Relaxed crystal structures

KF (Fm-3m), relaxed in PBEsol:
{"group": "Fm-3m", "cell": {"a": 5.307}, "sites": [["K", "4a", 0, 0, 0], ["F", "4b", 0.5, 0.5, 0.5]]}

InF (Fm-3m), relaxed in r2SCAN:
{"group": "Fm-3m", "cell": {"a": 5.486}, "sites": [["In", "4a", 0, 0, 0], ["F", "4b", 0.5, 0.5, 0.5]]}

GaF (Fm-3m), relaxed in r2SCAN:
{"group": "Fm-3m", "cell": {"a": 5.195}, "sites": [["Ga", "4a", 0, 0, 0], ["F", "4b", 0.5, 0.5, 0.5]]}

GaF (Pbcm), relaxed in r2SCAN:
{"group": "Pbcm", "cell": {"a": 5.575, "b": 5.112, "c": 4.833}, "sites": [["Ga", "4d", 0.2445, -0.0037, 0.25], ["F", "4d", 0.3986, 0.618, 0.25]]}

LiAu (Fm-3m), relaxed in r2SCAN:
{"group": "Fm-3m", "cell": {"a": 5.242}, "sites": [["Li", "4a", 0, 0, 0], ["Au", "4b", 0.5, 0.5, 0.5]]}

K4F3 (R-3m), relaxed in r2SCAN:
{"group": "R-3m", "cell": {"a": 3.859, "c": 39.346}, "sites": [["F", "3a", 0, 0, 0], ["K", "6c", 0, 0, 0.1147], ["F", "6c", 0, 0, 0.2572], ["K", "6c", 0, 0, 0.3712]]}
